Relaxed surfaces of TiLaNb3Sr3O12 (R-3m)

Miller indices refer to the conventional cell with roughly a = 11.3 Å, c = 6.9 Å. A slab's termination, or an adsorbate's site, needn't be the most stable one. Unless it was free, the lattice is the bulk crystal's, which may come from another functional.

A (02-21) slab (3 La, 9 Nb, 36 O, 9 Sr and 3 Ti atoms), relaxed in r2SCAN with the first 20 atoms held:
60
Lattice="8.0267 0 0 0.0085 8.0267 0 0 0 25.715" pbc="T T F"
O 0.037 7.998 11.833
Sr 2.015 2 11.853
Sr 6.029 2 11.853
O 0.024 4.021 11.853
O 4.002 4.029 11.873
La 2.019 6.014 11.853
Sr 6.033 6.014 11.853
O 4.015 8.007 11.853
O 2.035 4.031 13.838
O 0.024 6.016 13.846
O 4.002 5.996 13.838
O 2.019 8.009 13.846
O 6.024 0.009 13.874
O 4.042 2.022 13.882
O 8.019 2.002 13.874
Nb 0.009 4.009 13.86
Ti 4.022 4.009 13.86
O 6.009 3.987 13.882
Nb 0.013 8.022 13.86
Nb 4.026 8.022 13.86
O 4.288 0.019 7.827
O 7.799 0.228 7.843
O 8.012 3.739 7.827
O 3.886 4.146 7.844
Sr 1.931 2.014 8.035
Sr 2.086 5.947 8.026
Sr 6.019 6.098 8.035
La 6.199 1.829 8.105
O 0.032 6.034 9.737
O 2.001 8.001 9.737
Nb 4.026 0.004 9.822
O 4.027 2.006 9.817
Nb 4.021 4.01 9.818
O 6.025 4.002 9.817
Nb 8.027 4.001 9.822
O 6.06 0.004 9.941
O 8.025 1.967 9.941
O 1.999 4.027 9.88
O 4.006 6.032 9.88
Ti 0.025 8.01 9.881
O 4.015 4.016 15.84
O 0.017 4.024 15.871
O 0.023 8.012 15.866
O 4.011 8.014 15.871
Sr 2.01 2.007 15.975
Sr 2.016 6.017 15.967
Sr 6.026 6.019 15.975
La 6.027 2.001 16.121
O 6.033 0.038 17.743
O 7.991 1.993 17.743
Ti 0.024 8.011 17.716
O 1.994 0.008 17.814
O 4.044 2.012 17.794
Nb 0.018 4.038 17.792
O 2.017 4.004 17.84
Nb 4.004 4.027 17.771
O 6.019 3.985 17.794
O 4.029 6.014 17.84
O 8.025 6.032 17.814
Nb 3.997 8.013 17.792

A (11-20) slab (2 La, 6 Nb, 24 O, 6 Sr and 2 Ti atoms), relaxed in r2SCAN with the first 16 atoms held:
40
Lattice="6.9439 0 0 -2.3146 6.5573 0 0 0 27.0173" pbc="T T F"
O -1.157 3.279 12.05
O 3.472 0 12.089
Sr 1.157 1.639 12.069
Nb 4.629 1.639 12.069
Nb 0 4.918 12.069
Sr 3.472 4.918 12.069
O 5.773 0.803 13.519
O 3.472 2.442 13.499
O 1.157 4.115 13.499
O -1.144 5.755 13.519
Ti 0 0 14.909
La 3.472 0 14.909
O 1.171 1.605 14.909
Sr -1.157 3.279 14.909
Nb 2.315 3.279 14.909
O 3.458 4.952 14.909
O 5.563 1.199 8.218
O 0.811 4.195 8.346
O 1.388 1.541 9.144
Sr 3.499 0.03 9.171
Nb -0.065 0.25 9.162
La 5.648 3.581 9.158
O 3.436 4.891 9.233
Ti 2.153 3.441 9.317
O 3.634 2.41 10.469
O -1.059 5.687 10.533
O 5.951 0.621 10.881
O 1.334 3.92 10.893
O 3.645 2.239 16.052
O -0.96 5.63 16.07
O 5.903 0.735 16.42
O 1.266 4.065 16.436
Sr 1.082 1.697 17.7
O -1.042 3.225 17.734
O 1.221 6.511 17.682
Nb 4.521 1.789 17.77
Nb -0.146 5.064 17.756
Sr 3.383 5.061 17.772
O 3.215 2.661 18.718
O -1.408 5.936 18.765

A (21-31) slab (4 La, 12 Nb, 48 O, 12 Sr and 4 Ti atoms), relaxed in r2SCAN with the first 24 atoms held:
80
Lattice="6.9538 0 0 -0.0099 11.3454 0 0 0 28.7854" pbc="T T F"
O 5.83 1.418 12.738
O 5.807 4.244 12.743
O 5.788 7.1 12.72
O 5.797 9.925 12.702
O 1.147 0.029 13.54
La 1.156 2.834 13.556
Nb 4.633 2.834 13.556
O 1.165 5.64 13.573
Sr 1.151 8.507 13.556
Nb 4.628 8.507 13.556
O 3.459 1.425 14.37
O 3.435 4.25 14.375
O 3.458 7.089 14.41
O 3.467 9.914 14.393
O 5.807 2.832 15.184
Ti 2.311 5.669 15.195
Sr 5.788 5.669 15.195
O 5.77 8.505 15.206
Nb 2.306 11.341 15.195
Sr 5.783 11.341 15.195
O 1.156 1.423 15.998
O 1.165 4.248 15.98
O 1.187 7.087 16.015
O 1.164 9.912 16.02
O 5.651 5.491 7.51
O 5.748 9.912 8.314
Sr 0.878 5.474 8.509
O 2.714 9.902 8.577
Sr 0.821 0.076 8.75
O 0.829 2.794 8.884
Ti 4.598 5.633 8.868
Nb 4.311 10.903 8.928
O 0.877 7.89 8.994
O 3.474 4.22 9.384
O 3.69 7.187 9.443
O 3.262 1.2 9.496
Nb 2.331 8.551 10.106
Nb 2.222 2.783 10.192
O 5.889 5.64 10.219
O 5.665 0.231 10.313
La 5.979 8.445 10.317
Sr 5.704 2.749 10.398
O 1.062 9.961 10.929
O 1.262 4.268 11.172
O 1.119 1.467 11.25
O 1.348 7.138 11.343
O 3.458 2.806 11.883
O 3.464 8.608 11.855
Sr 3.457 0.015 12.033
Ti 6.933 0.023 11.959
Nb 0.066 5.682 11.956
Sr 3.398 5.719 11.998
La 3.442 8.425 16.74
Sr 3.522 2.925 16.772
Nb 6.9 2.87 16.821
O 3.5 5.86 16.835
Nb 0.004 8.5 16.828
O 3.449 11.311 16.916
O 5.61 4.332 17.362
O 5.804 9.971 17.513
O 5.687 1.483 17.685
O 5.809 7.126 17.872
Sr 1.199 11.276 18.343
O 1.343 8.73 18.41
Sr 1 5.548 18.468
Ti 4.75 11.221 18.542
O 1.002 2.926 18.55
Nb 4.586 5.625 18.666
O 3.28 4.177 19.088
O 3.743 9.61 19.222
O 3.612 1.248 19.629
O 5.926 4.846 19.823
O 6.094 11.265 19.834
Nb 2.683 8.035 19.86
La 5.929 2.523 20.095
Nb 2.34 2.578 20.056
Sr 6.101 8.595 20.072
O 4.218 6.958 20.22
O 1.182 7.201 20.516
O 0.986 2.371 21.272

A (10-11) slab (2 La, 6 Nb, 24 O, 6 Sr and 2 Ti atoms), relaxed in r2SCAN with the first 16 atoms held:
40
Lattice="6.9538 0 0 -2.3212 6.5549 0 0 0 26.9938" pbc="T T F"
Sr 1.161 1.642 12.084
Nb 4.638 1.642 12.084
O 5.78 3.292 12.084
Nb 0 4.92 12.084
La 3.477 4.92 12.084
O 1.174 6.547 12.084
O 5.807 0.786 13.501
O 3.477 2.477 13.493
O 1.174 4.104 13.493
O -1.197 5.737 13.501
Ti 0 0 14.921
Sr 3.477 0 14.921
Sr -1.161 3.277 14.921
Nb 2.316 3.277 14.921
O 3.486 4.932 14.89
O 1.147 1.622 14.951
O -0.855 5.588 8.223
O 3.684 2.313 8.33
Sr 1.406 6.52 9.084
Nb 0.246 0.009 9.193
O 1.005 1.804 9.19
Sr -1.139 3.281 9.189
Ti 2.536 3.196 9.331
O 3.431 4.912 9.376
O 1.026 4.234 10.518
O 5.685 0.915 10.558
O 3.243 2.625 10.943
O -1.445 5.834 10.933
O 5.651 0.955 16.098
O 0.983 4.272 16.083
O 3.373 2.467 16.442
O -1.259 5.829 16.445
Sr 3.519 4.855 17.742
O 1.204 6.521 17.748
La 1.351 1.384 17.753
Nb 4.803 1.497 17.768
O 5.606 3.375 17.798
Nb 0.106 4.726 17.797
O 1.378 3.743 18.731
O 6.181 0.701 18.751

A (13-41) slab (5 La, 15 Nb, 60 O, 15 Sr and 5 Ti atoms), relaxed in r2SCAN with the first 40 atoms held:
100
Lattice="8.0267 0 0 -3.9963 12.6873 0 0 0 27.7437" pbc="T T F"
Sr 2.015 3.802 11.646
Sr 6.029 3.802 11.646
Ti 0.017 10.145 11.646
Nb 4.03 10.145 11.646
O -1.97 10.173 11.632
O 2.004 10.118 11.66
O 0.024 5.718 12.285
O 4.002 5.72 12.306
O -0.003 12.037 12.254
O 4.046 12.053 12.268
Nb 0.004 1.265 12.916
O 2.011 1.257 12.898
Nb 4.018 1.265 12.916
O 6.024 1.274 12.933
Sr -1.994 7.609 12.916
La 2.019 7.609 12.916
O 0.037 9.498 13.525
O 4.015 9.5 13.546
O -0.007 3.165 13.563
O 4.042 3.181 13.577
O 6.009 5.045 14.199
Nb 0.009 5.073 14.185
O 2.035 5.1 14.171
Ti 4.022 5.073 14.185
Sr -1.99 11.416 14.185
Sr 2.024 11.416 14.185
O -0.02 0.647 14.846
O 4.029 0.646 14.824
O 0.024 6.981 14.807
O 4.002 6.964 14.793
O 2.019 8.871 15.437
Sr 2.011 2.536 15.455
La 6.024 2.536 15.455
O -1.994 8.889 15.472
Nb 0.013 8.88 15.455
Nb 4.026 8.88 15.455
O -0.007 4.427 16.085
O 4.042 4.426 16.064
O 0.001 10.779 16.102
O 4.05 10.796 16.116
Sr 2.009 5.053 8.086
La 5.938 5.017 8.221
O 3.88 0.725 8.289
O 4.125 6.78 8.447
O -2.002 11.284 8.395
Nb 0.012 11.449 8.371
O 2.014 11.37 8.445
O -0.014 6.952 8.464
Nb 4.022 11.408 8.503
O 0.078 0.672 8.724
Nb 4.007 2.496 8.993
O 6.043 2.599 9.004
Sr -1.938 8.689 9.006
O 1.975 2.692 9.147
Sr 1.946 8.683 9.146
Ti -0.008 2.504 9.172
O 4.022 9.795 9.504
O 0.006 9.986 9.573
O -0.122 4.455 9.695
O 4.145 4.421 9.845
La 2.018 0.214 10.389
O 2.017 6.252 10.354
Nb 4.022 6.337 10.421
O -1.993 6.407 10.421
Nb 0.008 6.351 10.368
Sr 6.036 0.208 10.505
O 4.038 1.997 11.002
O -0.027 2.098 11.06
O 0.135 8.137 11.27
O 3.922 8.111 11.325
O 2.001 0.101 16.657
Sr 2.004 6.245 16.778
Sr 6.02 6.269 16.78
O 2.026 12.623 16.758
Ti -3.988 12.668 16.761
Nb 0.007 12.667 16.767
O -0.168 1.961 17.13
O 4.165 1.965 17.089
O 0.046 8.087 17.261
O 3.975 8.112 17.299
O 2.001 3.686 17.86
O 6.024 3.838 17.879
Nb -0.001 3.828 18.136
Nb 4.016 3.8 18.094
Sr 2.009 10.245 18.371
La -2.015 10.213 18.452
O 0.046 5.702 18.58
O 3.953 5.679 18.624
O -3.851 12.245 18.597
O -0.131 12.256 18.64
O -2.008 7.629 19.044
Ti 0 7.684 19.043
Sr 1.959 1.356 19.106
Sr 6.077 1.363 19.053
Nb 3.98 7.651 19.123
O 1.991 7.687 19.187
O -0.13 9.484 19.517
O 4.028 2.739 19.607
O -0.011 2.794 19.671
O 4.12 9.482 19.656

A (12-32) slab (5 La, 15 Nb, 60 O, 15 Sr and 5 Ti atoms), relaxed in r2SCAN with the first 40 atoms held:
100
Lattice="8.0267 0 0 4.0048 12.6954 0 0 0 27.7159" pbc="T T F"
O 2.027 5.067 11.607
Ti 4.013 5.08 11.635
Nb 8.027 5.08 11.635
Sr 6.016 11.428 11.635
La 10.029 11.428 11.635
O 6 5.094 11.662
O 4.029 0.623 12.265
O 8.007 0.609 12.281
O 4.033 6.958 12.284
O 8.011 6.98 12.282
Sr 2.007 2.54 12.904
Sr 6.02 2.54 12.904
Nb 4.009 8.888 12.904
O 6.016 8.87 12.912
Nb 8.022 8.888 12.904
O 10.029 8.905 12.895
O 4.033 4.471 13.526
O 8.011 4.457 13.542
O 3.985 10.817 13.524
O 8.034 10.796 13.525
O 10.045 12.682 14.145
Ti 0 0 14.172
O 1.987 0.014 14.2
Nb 4.013 0 14.172
Sr 2.002 6.348 14.172
La 6.016 6.348 14.172
O 3.997 1.899 14.82
O 8.046 1.878 14.821
O 4.021 8.238 14.802
O 7.999 8.225 14.819
O 2.002 3.79 15.45
Nb 4.009 3.808 15.441
O 6.016 3.825 15.432
Nb 8.022 3.808 15.441
Sr 6.011 10.155 15.441
Sr 10.025 10.155 15.441
O 4.021 5.716 16.062
O 7.999 5.737 16.061
O 4.024 12.086 16.063
O 8.002 12.072 16.08
O 4.003 8.649 7.445
Sr 10.204 12.583 8.107
Sr 5.957 12.686 8.13
Nb 4.005 6.874 8.153
O 2.005 6.357 8.278
O 5.995 6.42 8.281
Nb 8 6.449 8.338
O 8.123 1.708 8.477
O 3.804 2.16 8.534
O 8.028 8.36 8.616
Nb 4.027 9.896 8.936
O 10.023 10.217 9.143
O 6.021 10.271 9.106
Sr 5.858 3.814 9.174
Ti 8.03 10.127 9.177
La 2.164 3.85 9.27
O 8.031 4.811 9.354
O 3.988 5.422 9.642
O 8.092 12.107 9.586
O 3.909 11.986 9.867
Nb 4.009 1.29 10.337
O 6.014 1.313 10.336
O 2.009 1.192 10.433
Nb 8.031 1.263 10.38
Sr 6.042 7.773 10.531
Sr 9.999 7.763 10.529
O 3.986 9.573 11.005
O 8.044 9.727 11.038
O 3.973 3.172 11.103
O 8.079 3.075 11.194
Nb 4.002 7.604 16.741
O 6.028 7.609 16.733
Ti 8.023 7.607 16.711
O 10.016 7.632 16.675
La 1.996 1.222 16.847
Sr 6.008 1.203 16.764
O 3.954 9.581 17.081
O 8.085 9.575 17.129
O 4.012 2.997 17.253
O 8.007 3.036 17.293
O 6.009 11.342 17.903
O 10.014 11.393 17.913
Nb 3.996 11.409 18.047
Nb 8.007 11.439 18.076
Sr 1.99 5.216 18.444
Sr 6.014 5.216 18.4
O 3.919 0.617 18.489
O 8.098 0.602 18.534
O 3.92 7.252 18.648
O 8.142 7.277 18.624
La 9.932 8.986 18.94
O 2.004 2.506 19.049
O 6.004 2.456 19.135
Nb 7.977 2.607 19.137
Ti 4.009 2.651 19.066
Sr 6.048 8.977 19.066
O 4.023 4.349 19.574
O 3.922 10.299 19.578
O 8.085 10.345 19.639
O 8.01 4.36 19.707

A (10-10) slab (4 La, 12 Nb, 48 O, 12 Sr and 4 Ti atoms), relaxed in r2SCAN with the first 24 atoms held:
80
Lattice="6.9439 0 0 0 11.3575 0 0 0 28.7883" pbc="T T F"
O 1.157 4.269 12.738
O 1.157 7.089 12.738
O 1.144 1.39 12.772
O 1.144 9.967 12.772
Ti 2.315 0 13.575
La 5.787 0 13.575
O 5.787 2.82 13.575
Nb 2.315 5.679 13.575
Sr 5.787 5.679 13.575
O 5.787 8.538 13.575
O 3.486 1.39 14.377
O 3.472 4.269 14.411
O 3.472 7.089 14.411
O 3.486 9.967 14.377
O 1.144 0 15.18
Sr 1.157 2.839 15.214
Nb 4.629 2.839 15.214
O 1.171 5.679 15.248
Sr 1.157 8.518 15.214
Nb 4.629 8.518 15.214
O 5.787 1.41 16.017
O 5.787 9.948 16.017
O 5.773 4.289 16.051
O 5.773 7.069 16.051
O 1.299 4.317 8.214
O 1.22 9.811 8.2
Sr 6.146 3.105 8.511
Sr 6.119 8.513 8.617
O 4.178 9.982 8.653
Nb 2.586 3.228 8.937
O 4.126 4.287 8.902
Nb 2.631 8.904 8.93
O 5.97 0.672 8.976
O 6.157 6.092 9.035
O 3.518 7.207 9.548
O 3.335 1.478 9.702
Nb 4.655 0.032 10.116
O 1.038 2.668 10.242
Ti 4.746 5.771 10.207
Sr 1.096 0.13 10.312
La 1.129 5.752 10.341
O 1.16 8.217 10.273
O 5.822 9.931 10.965
O 5.825 4.29 11.093
O 5.681 7.088 11.35
O 5.655 1.324 11.453
Nb 6.915 2.824 11.934
O 3.447 5.614 11.872
Nb 6.931 8.512 11.943
O 3.555 11.245 11.996
Sr 3.502 2.758 12.063
Sr 3.491 8.52 12.059
La 3.434 5.666 16.784
Ti 6.924 5.668 16.818
Nb 0.063 11.335 16.801
Sr 3.409 11.3 16.778
O 3.471 2.898 16.92
O 3.471 8.423 16.922
O 1.326 9.904 17.504
O 1.098 4.223 17.564
O 1.248 1.364 17.69
O 1.136 7.014 17.814
Sr 5.737 2.946 18.354
O 5.567 5.54 18.409
Sr 5.931 8.504 18.425
O 5.818 0.016 18.502
Nb 2.217 2.898 18.626
Nb 2.373 8.415 18.697
O 3.239 4.501 19.292
O 3.551 9.966 19.403
O 3.502 1.494 19.461
Ti 4.621 0.052 19.916
O 0.818 2.934 19.912
Nb 4.234 6.167 19.874
O 0.877 9.121 19.884
La 0.965 11.295 20.018
Sr 0.754 5.62 20.056
O 2.654 7.154 20.298
O 5.705 6.913 20.665
O 5.899 0.121 21.145

A (01-12) slab (4 La, 12 Nb, 48 O, 12 Sr and 4 Ti atoms), relaxed in r2SCAN with the first 24 atoms held:
80
Lattice="6.9538 0 0 0 11.3575 0 0 0 28.76" pbc="T T F"
O 5.807 1.39 12.718
O 5.78 4.269 12.742
O 5.78 7.089 12.742
O 5.807 9.967 12.718
Ti 0 0 13.555
Sr 3.477 0 13.555
O 3.477 2.859 13.555
Nb 0 5.679 13.555
La 3.477 5.679 13.555
O 3.477 8.499 13.555
O 1.147 1.39 14.392
O 1.174 4.269 14.368
O 1.174 7.089 14.368
O 1.147 9.967 14.392
O 5.83 0 15.194
Nb 2.316 2.839 15.192
Sr 5.793 2.839 15.192
O 5.757 5.679 15.191
Nb 2.316 8.518 15.192
Sr 5.793 8.518 15.192
O 3.459 1.41 16.016
O 3.486 4.289 15.992
O 3.486 7.069 15.992
O 3.459 9.948 16.016
O 5.838 4.222 8.203
O 5.901 9.934 8.236
Sr 3.755 3.038 8.547
Sr 3.843 8.577 8.57
O 1.891 9.991 8.589
Nb 0.183 3.182 8.94
Nb 0.35 8.942 8.915
O 3.738 0.551 8.999
O 1.723 4.272 9.025
O 3.756 6.172 8.959
O 0.973 1.396 9.621
O 1.241 7.292 9.603
Nb 2.307 0.005 10.127
Ti 2.494 5.798 10.145
O 5.593 2.457 10.161
La 5.699 0.07 10.341
Sr 5.85 5.822 10.284
O 5.827 8.369 10.287
O 3.498 9.91 10.965
O 3.549 4.306 11.069
O 3.3 1.38 11.374
O 3.401 7.029 11.405
Nb 4.591 2.824 11.915
O 1.207 5.603 11.935
Nb 4.638 8.511 11.933
O 1.156 11.241 11.908
Sr 1.201 2.781 12.035
Sr 1.188 8.508 12.038
Sr 1.076 5.653 16.72
La 1.028 11.226 16.705
Ti 4.639 5.644 16.768
Nb 4.668 11.355 16.809
O 1.149 2.804 16.893
O 1.169 8.538 16.902
O 5.772 4.211 17.481
O 5.977 9.916 17.496
O 5.842 1.374 17.734
O 5.842 6.983 17.765
Sr 3.432 2.918 18.332
Sr 3.575 8.528 18.266
O 3.461 5.565 18.487
O 3.424 11.344 18.46
Nb 6.875 2.885 18.564
Nb 0.009 8.433 18.711
O 1.013 4.519 19.187
O 1.177 1.531 19.44
O 1.145 9.973 19.4
O 5.442 8.828 19.805
Ti 2.26 0.059 19.906
O 5.491 3.211 19.898
Nb 2.027 6.051 19.892
La 5.433 5.636 19.979
Sr 5.561 11.229 20.117
O 0.424 7.045 20.277
O 3.46 6.298 21.034
O 3.424 0.109 21.181

A (22-43) slab (6 La, 18 Nb, 72 O, 18 Sr and 6 Ti atoms), relaxed in r2SCAN with the first 40 atoms held:
120
Lattice="8.0267 0 0 -0.0085 17.9559 0 0 0 25.5488" pbc="T T F"
La 2.011 4.492 11.42
Sr 6.024 4.492 11.42
O 4.029 8.987 11.408
O 8.007 9.008 11.41
Sr 2.007 13.47 11.42
Sr 6.02 13.47 11.42
O 4.033 17.931 11.431
O 8.011 17.953 11.433
Nb 0.004 1.798 12.317
O 2.011 1.816 12.311
Nb 4.018 1.798 12.317
O 6.024 1.779 12.324
O 0.016 6.275 12.311
O 3.994 6.258 12.325
Ti 0 10.776 12.317
O 1.987 10.786 12.347
Nb 4.013 10.776 12.317
O 6.04 10.766 12.288
O 4.033 15.293 12.309
O 8.011 15.277 12.324
O 0.016 3.599 13.202
O 3.994 3.62 13.204
Sr 2.007 8.082 13.214
Sr 6.02 8.082 13.214
O 0.02 12.543 13.225
O 3.997 12.565 13.227
Sr 2.002 17.06 13.214
La 6.016 17.06 13.214
O 4.029 0.887 14.105
O 8.007 0.871 14.12
Nb 0 5.388 14.111
O 2.027 5.378 14.082
Ti 4.013 5.388 14.111
O 6 5.398 14.141
O 0.02 9.905 14.103
O 3.997 9.889 14.118
O 2.002 14.347 14.118
Nb -0.004 14.366 14.111
Nb 4.009 14.366 14.111
O 6.016 14.384 14.105
O 4.061 1.759 7.998
Sr 2.059 6.126 8.083
Sr 6.016 6.154 8.061
O 4.153 10.685 8.099
O 7.879 10.695 8.088
Sr 5.972 15.16 8.117
O 7.97 1.793 8.181
La 2.109 15.147 8.24
O 0.068 16.857 8.65
Nb 4.014 3.441 8.708
O 4.36 7.925 8.724
O 7.674 7.975 8.711
Nb -0.004 12.428 8.741
Nb 4.027 12.438 8.709
O 2.004 12.571 8.688
O 3.902 16.805 8.673
O 1.998 3.619 8.785
O 6.033 3.764 8.844
O 6.025 12.709 8.821
Ti 8.013 3.419 8.85
Sr 1.999 0.781 9.133
Sr 6.001 0.715 9.171
La 6.019 9.695 9.262
Sr 1.969 9.911 9.545
O 0.159 5.42 9.612
O 3.84 5.393 9.705
O 0.107 14.346 9.689
O 3.896 14.345 9.718
O 2.008 7.331 10.4
Nb 4.027 7.18 10.529
Nb 8.012 7.217 10.495
O 6.004 16.134 10.482
Nb 0.005 16.175 10.489
O 2.018 16.156 10.538
Ti 4.006 16.173 10.533
O 3.993 2.891 10.637
O 0.053 11.805 10.642
O 3.964 11.824 10.633
O 0.048 2.919 10.669
O 6.023 7.034 10.652
O 7.947 7.333 14.721
O 7.952 16.31 14.677
O 4.106 7.327 14.766
O 4.047 16.249 14.786
Sr 1.984 2.369 14.919
Sr 6.033 2.38 14.928
La 1.913 11.412 14.937
Sr 6.031 11.469 14.901
O 5.988 17.842 15.706
O 2.002 8.915 15.79
O 6.019 9.001 15.791
O 2.019 17.849 15.777
Nb 4.014 8.923 15.969
Nb 8.016 8.915 16
O 4.03 13.735 16.011
Ti 8.012 17.848 16.011
Nb 3.995 17.864 16.072
O 3.949 5.246 16.208
O 8.014 14.212 16.228
O 0.047 5.301 16.253
O 3.942 10.903 16.508
O 7.979 1.701 16.697
La 5.987 6.436 16.657
O 0.075 10.726 16.742
O 4.058 1.692 16.798
Sr 6.03 15.433 16.849
Sr 1.982 15.439 16.896
Nb 0.003 3.574 17.106
O 6.015 3.822 17.105
Sr 2.016 6.486 17.108
Nb 3.994 3.614 17.164
O 1.997 3.68 17.182
Nb 0.052 12.605 17.237
Ti 4.068 12.509 17.353
O 8.009 16.775 17.397
O 7.917 7.791 17.47
O 4.1 7.862 17.487
O 2.029 12.726 17.451
O 6.021 12.667 17.453
O 4.014 16.69 17.488

A (40-41) slab (5 La, 15 Nb, 60 O, 15 Sr and 5 Ti atoms), relaxed in r2SCAN with the first 24 atoms held:
100
Lattice="11.3454 0 0 5.6606 9.8324 0 0 0 27.2296" pbc="T T F"
Nb 2.83 1.636 12.456
Nb 8.503 1.636 12.456
Nb 5.661 6.553 12.456
Ti 11.333 6.553 12.456
O 4.239 0.822 13.631
O 7.095 0.8 13.615
O 9.92 0.782 13.626
O 2.827 3.263 13.631
Sr 5.664 3.275 13.615
O 8.5 3.286 13.599
Sr 11.336 3.275 13.615
O 4.233 5.749 13.615
O 7.089 5.727 13.599
O 9.914 5.732 13.578
O 12.753 5.767 13.603
O 5.627 8.207 13.626
Sr 8.494 8.191 13.615
O 11.361 8.175 13.603
La 14.167 8.191 13.615
O 1.413 0.817 13.651
Nb 8.497 4.913 14.774
Nb 14.17 4.913 14.774
Nb 11.327 9.829 14.774
Ti 17 9.829 14.774
O 11.899 4.755 8.142
Nb 13.77 4.688 8.311
Ti 5.704 9.796 8.301
Sr 8.069 1.601 8.805
Sr 11.185 6.94 8.94
O 6.819 8.505 8.909
O 15.385 9.387 8.903
O 11.992 1.514 9.008
O 9.651 9.116 9.013
O 9.81 3.391 9.148
O 4.067 3.91 9.088
Sr 5.723 6.251 9.104
O 14.249 6.457 9.057
La 3.223 1.541 9.187
O 5.628 1.651 9.194
O 6.964 4.135 9.17
O 12.657 8.914 9.166
O 8.736 6.409 9.25
Nb 11.647 3.441 9.77
Ti 5.696 3.252 10.115
Nb 8.493 8.077 10.093
Nb 14.124 8.194 10.062
La 8.731 4.604 10.824
O 11.265 5.003 11.064
O 2.641 0.024 11.231
O 1.546 2.66 11.245
O 4.334 7.486 11.244
Sr 11.368 9.786 11.187
O 7.165 2.52 11.283
O 5.514 4.902 11.343
O 9.998 7.557 11.331
Sr 11.301 0.088 11.434
O 4.328 2.348 11.392
Sr 14.182 4.969 11.443
O 7.125 7.316 11.367
O 12.89 7.335 11.415
O 14.14 9.785 11.365
O 10.056 2.373 11.518
Sr 5.704 6.586 15.745
O 14.235 6.688 15.733
O 7.224 9.001 15.697
O 12.908 9.088 15.742
La 2.76 1.529 15.803
O 5.64 1.668 15.845
O 4.26 4.063 15.816
O 9.843 3.953 15.861
O 12.675 4.132 15.867
O 7.024 4.153 15.881
O 15.719 8.98 15.936
O 11.538 1.602 15.951
Sr 11.246 6.534 15.978
O 9.924 9.068 16.005
Sr 8.573 1.51 16.057
O 8.537 6.506 16.134
Ti 5.602 3.242 17.068
Nb 14.213 7.998 17.312
Nb 8.402 8.26 17.291
Nb 11.536 3.345 17.358
O 12.397 7.579 17.855
Sr 11.091 0.158 18.029
O 7.076 2.51 17.956
La 8.48 4.4 17.999
Sr 5.9 0.08 18.074
O 2.257 0.32 18.079
O 4.211 2.292 18.056
O 9.999 2.479 18.091
O 10.738 5.074 18.067
O 6.647 7.607 18.15
O 14.204 9.673 18.096
O 5.746 4.924 18.165
O 9.675 8.013 18.539
Nb 2.433 2.125 18.782
Nb 5.127 6.587 18.799
O 12.809 3.75 18.956
O 14.592 6.769 18.992
Sr 12.318 6.018 19.53

A (41-50) slab (5 La, 15 Nb, 60 O, 15 Sr and 5 Ti atoms), relaxed in r2SCAN with the first 40 atoms held:
100
Lattice="6.9439 0 0 -2.3146 17.3489 0 0 0 25.8909" pbc="T T F"
O 3.472 1.846 11.047
La 1.157 6.196 11.062
Ti 4.629 6.196 11.062
O -1.157 10.546 11.076
Nb 0 14.87 11.062
Sr 3.472 14.87 11.062
O 1.157 3.427 11.595
O 5.8 7.713 11.587
O 3.486 12.089 11.632
O 1.157 16.426 11.58
Sr 1.157 0.62 12.135
Nb 4.629 0.62 12.135
O 5.8 4.983 12.113
Nb 0 9.294 12.135
Sr 3.472 9.294 12.135
O 1.144 13.606 12.157
O 3.458 6.499 12.638
O 5.787 2.162 12.69
O 1.144 10.875 12.683
O -1.157 15.161 12.675
Nb 0 3.718 13.208
Sr 3.472 3.718 13.208
O 1.157 8.042 13.194
La -1.157 12.392 13.208
Ti 2.315 12.392 13.208
O 3.472 16.742 13.223
O 1.157 5.273 13.726
O -1.157 9.623 13.741
O 3.486 13.909 13.734
O 3.486 0.936 13.778
O 1.144 2.453 14.304
Nb 2.315 6.816 14.281
Sr 5.787 6.816 14.281
O 3.486 11.179 14.259
Sr 1.157 15.49 14.281
Nb 4.629 15.49 14.281
O 5.787 4.008 14.822
O 3.472 8.358 14.836
O 1.144 12.695 14.785
O -1.171 17.071 14.829
O 1.932 7.016 7.414
O 4.267 15.741 7.483
Sr -0.893 14.139 7.959
Sr 3.749 5.459 8.063
Nb 0.39 6.088 8.116
O 1.048 9.809 8.091
Nb 2.706 14.819 8.081
O 5.563 1.016 8.155
O 3.626 2.961 8.53
O -1.04 11.711 8.568
Nb 2.098 8.495 8.777
O 1.127 4.427 8.929
Sr 5.727 8.994 8.944
Ti 4.411 17.163 8.865
La 3.561 0.274 8.965
O 3.448 13.162 8.954
O 1.189 1.482 9.441
O 5.85 5.928 9.439
O 1.189 14.606 9.414
O 3.48 10.195 9.518
Sr 5.88 2.929 9.801
Nb 2.293 3.099 9.871
O 3.449 7.336 9.894
Sr 1.182 11.649 9.885
Nb 4.548 11.794 9.885
O -1.16 16.027 9.878
O 5.847 0.215 10.599
O 3.395 4.71 10.563
O 1.267 8.886 10.625
O -1.21 13.32 10.669
O -0.932 14.186 14.991
O 3.679 5.71 15.264
Ti 2.322 1.301 15.392
Nb 4.604 9.97 15.421
Sr 1.167 10.221 15.473
La 5.969 1.51 15.65
O 3.414 2.931 15.832
O -1.215 11.566 15.766
O 1.183 7.047 15.943
O 3.906 15.127 16.208
O -1.007 8.744 16.438
O 3.443 0.089 16.487
Nb 4.524 4.367 16.593
Nb -0.001 13.106 16.575
O 1.114 1.576 16.763
Sr 1.136 4.019 16.815
Sr 3.454 12.752 16.764
O 1.175 14.705 16.793
O 3.401 9.986 16.874
Nb 2.547 16.227 17.026
O 5.749 6.022 17.145
O 5.769 3.21 17.341
Ti -0.011 7.437 17.299
O 1.16 11.888 17.32
La 3.27 7.431 17.375
Sr -1.035 16.26 17.429
O 3.187 5.052 17.772
O -1.29 13.633 17.771
O 3.739 17.314 17.853
O 1.303 7.705 18.481
